Relaxed surfaces of Pd3S (Cmcm)

Miller indices refer to the conventional cell with roughly a = 7.4 Å, b = 5.3 Å, c = 6.4 Å. A slab's termination, or an adsorbate's site, needn't be the most stable one. Unless it was free, the lattice is the bulk crystal's, which may come from another functional.

A (001) slab (12 Pd and 4 S atoms), relaxed in RPBE with the first 9 atoms held:
16
Lattice="4.6105 0 0 -1.4146 4.3881 0 0 0 25.8013" pbc="T T F"
Pd 0.065 0.089 6.044
S 2.251 3.091 7.486
Pd 2.325 0.754 7.569
Pd 0.004 2.444 7.569
Pd 0 0 9.182
S 0.967 1.328 10.828
Pd 3.244 2 10.828
Pd 0.908 3.701 10.828
Pd 0 0 12.474
S 2.206 3.029 14.073
Pd 2.256 0.653 14.193
Pd -0.071 2.348 14.193
Pd 3.139 4.31 15.768
Pd 3.098 1.815 17.194
Pd 0.777 3.506 17.194
S 0.855 1.173 17.574

A (001) slab (12 Pd and 4 S atoms), relaxed in RPBE with the first 11 atoms held:
16
Lattice="4.6105 0 0 -1.4146 4.3881 0 0 0 25.8013" pbc="T T F"
S 0.908 1.247 5.763
Pd 3.159 1.89 6.095
Pd 0.83 3.587 6.095
Pd 3.187 4.376 7.546
Pd 2.288 0.687 9.182
Pd -0.048 2.388 9.182
S 2.229 3.06 9.182
Pd 0 0 10.828
S 0.967 1.328 12.474
Pd 3.244 2 12.474
Pd 0.908 3.701 12.474
Pd 0.006 0.009 14.121
Pd 2.33 0.762 15.739
Pd 0.01 2.452 15.739
S 2.257 3.099 15.818
Pd 0.07 0.096 17.263

A (001) slab with OH added as an adsorbate (1 H, 1 O, 24 Pd and 8 S atoms), relaxed in RPBE with the first 22 atoms held:
34
Lattice="3.1959 4.3881 0 -6.0251 4.3881 0 0 0 25.8013" pbc="T T F"
S 0.908 1.247 5.763
S -0.506 5.635 5.763
Pd -1.452 1.89 6.095
Pd -3.781 3.587 6.095
Pd 0.83 3.587 6.095
Pd -2.866 6.278 6.095
Pd -1.423 4.376 7.546
Pd 3.187 4.376 7.546
Pd -0.048 2.388 9.182
S -2.382 3.06 9.182
S 2.229 3.06 9.182
Pd -3.737 5.075 9.182
Pd 0.873 5.075 9.182
Pd -1.463 6.777 9.182
Pd 0 0 10.828
Pd -1.415 4.388 10.828
S 0.967 1.328 12.474
Pd -1.366 2 12.474
Pd -3.703 3.701 12.474
Pd 0.908 3.701 12.474
S -0.448 5.716 12.474
Pd -2.781 6.388 12.474
Pd -5.909 4.319 14.206
Pd -1.524 4.485 14.2
Pd 0.987 5.712 15.023
Pd 0.446 2.756 15.163
Pd -3.811 5.156 15.973
S -3.505 7.484 16.016
S -2.382 3.36 16.065
Pd -1.365 6.761 16.071
Pd -0.461 0.695 17.085
Pd -0.68 4.19 17.225
O 0.957 4.841 18.394
H 0.748 5.722 18.749

A (001) slab with OH added as an adsorbate (1 H, 1 O, 24 Pd and 8 S atoms), relaxed in RPBE with the first 22 atoms held:
34
Lattice="3.1959 4.3881 0 -6.0251 4.3881 0 0 0 25.8013" pbc="T T F"
S 0.908 1.247 5.763
S -0.506 5.635 5.763
Pd -1.452 1.89 6.095
Pd -3.781 3.587 6.095
Pd 0.83 3.587 6.095
Pd -2.866 6.278 6.095
Pd -1.423 4.376 7.546
Pd 3.187 4.376 7.546
Pd -0.048 2.388 9.182
S -2.382 3.06 9.182
S 2.229 3.06 9.182
Pd -3.737 5.075 9.182
Pd 0.873 5.075 9.182
Pd -1.463 6.777 9.182
Pd 0 0 10.828
Pd -1.415 4.388 10.828
S 0.967 1.328 12.474
Pd -1.366 2 12.474
Pd -3.703 3.701 12.474
Pd 0.908 3.701 12.474
S -0.448 5.716 12.474
Pd -2.781 6.388 12.474
Pd 0.005 0.007 14.115
Pd -1.411 4.393 14.131
Pd 0.003 2.427 15.747
Pd -3.716 5.136 15.747
Pd 0.904 5.144 15.746
Pd -1.407 6.827 15.746
S -2.357 3.094 15.811
S 2.267 3.112 15.808
Pd -1.368 4.453 17.282
Pd 0.014 0.019 17.387
O 0.87 1.194 18.772
H 0.599 0.823 19.632

A (001) slab (24 Pd and 8 S atoms), relaxed in RPBE with the first 22 atoms held:
32
Lattice="3.1959 4.3881 0 -6.0251 4.3881 0 0 0 25.8013" pbc="T T F"
S 0.908 1.247 5.763
S -0.506 5.635 5.763
Pd -1.452 1.89 6.095
Pd -3.781 3.587 6.095
Pd 0.83 3.587 6.095
Pd -2.866 6.278 6.095
Pd -1.423 4.376 7.546
Pd 3.187 4.376 7.546
Pd -0.048 2.388 9.182
S -2.382 3.06 9.182
S 2.229 3.06 9.182
Pd -3.737 5.075 9.182
Pd 0.873 5.075 9.182
Pd -1.463 6.777 9.182
Pd 0 0 10.828
Pd -1.415 4.388 10.828
S 0.967 1.328 12.474
Pd -1.366 2 12.474
Pd -3.703 3.701 12.474
Pd 0.908 3.701 12.474
S -0.448 5.716 12.474
Pd -2.781 6.388 12.474
Pd -5.907 4.327 14.222
Pd -1.507 4.473 14.217
Pd 0.579 2.726 15.032
Pd 0.998 5.748 15.034
Pd -3.724 5.195 16.015
Pd -1.346 6.818 16.023
S -2.351 3.361 16.136
S -3.505 7.574 16.15
Pd -0.413 0.885 17.01
Pd -0.462 4.243 17.019

A (101) slab (30 Pd and 10 S atoms), relaxed in r2SCAN with the first 14 atoms held:
40
Lattice="5.3528 0 0 0 9.7576 0 0 0 25.4236" pbc="T T F"
Pd 0 4.211 10.765
Pd 2.676 9.09 10.765
Pd 0.829 1.462 11.034
Pd 1.847 6.341 11.034
S 4.326 0.385 11.973
S 3.703 5.264 11.973
Pd 1.847 4.186 12.911
Pd 0.829 9.065 12.911
Pd 2.676 1.438 13.181
Pd 0 6.316 13.181
Pd 4.524 3.568 13.451
Pd 3.506 8.446 13.451
S 1.027 2.49 14.389
S 1.65 7.369 14.389
S 3.751 0.931 7.201
S 4.278 5.81 7.201
Pd 1.88 0.169 8.237
Pd 0.796 5.048 8.237
Pd 5.295 2.124 8.332
Pd 2.734 7.003 8.332
Pd 3.493 4.228 8.608
Pd 4.536 9.107 8.608
S 1.623 3.166 9.497
S 1.053 8.044 9.497
Pd 3.478 2.093 10.482
Pd 4.552 6.972 10.482
Pd 4.878 0.95 15.128
Pd 3.152 5.829 15.128
Pd 0.44 4.687 15.633
Pd 2.237 9.566 15.633
Pd 2.886 3.037 15.673
Pd 5.143 7.916 15.673
Pd 0.636 2.32 17.303
Pd 2.041 7.199 17.303
S 4.292 3.832 17.409
S 3.737 8.711 17.409
Pd 3.31 1.209 17.666
Pd 4.719 6.087 17.666
Pd 2.162 4.577 17.836
Pd 0.514 9.456 17.836

A (111) slab (18 Pd and 6 S atoms), relaxed in r2SCAN with the first 8 atoms held:
24
Lattice="4.549 0 0 1.3997 7.7346 0 0 0 24.3594" pbc="T T F"
Pd 4.48 5.334 10.727
S 2.179 4.965 11.274
Pd 3.149 2.89 11.483
S 4.12 0.816 11.692
Pd 1.818 0.446 12.239
Pd 0.842 3.853 12.921
Pd 3.149 5.546 13.277
Pd 5.456 7.24 13.632
Pd 0.29 0.673 7.596
S 3.74 7.272 7.652
S 0.876 3.001 7.975
Pd 4.602 5.152 7.986
Pd 3.146 2.844 8.624
Pd 2.272 6.215 9.251
Pd 3.152 0.176 9.703
Pd 0.923 1.967 10.07
Pd 3.037 2.801 14.181
S 0.717 2.514 14.881
Pd 1.733 0.432 15.071
S 4.159 6.166 15.33
Pd 1.831 5.662 15.822
Pd 4.021 1.247 16.359
Pd 4.105 4.142 16.358
Pd 1.818 2.8 16.804
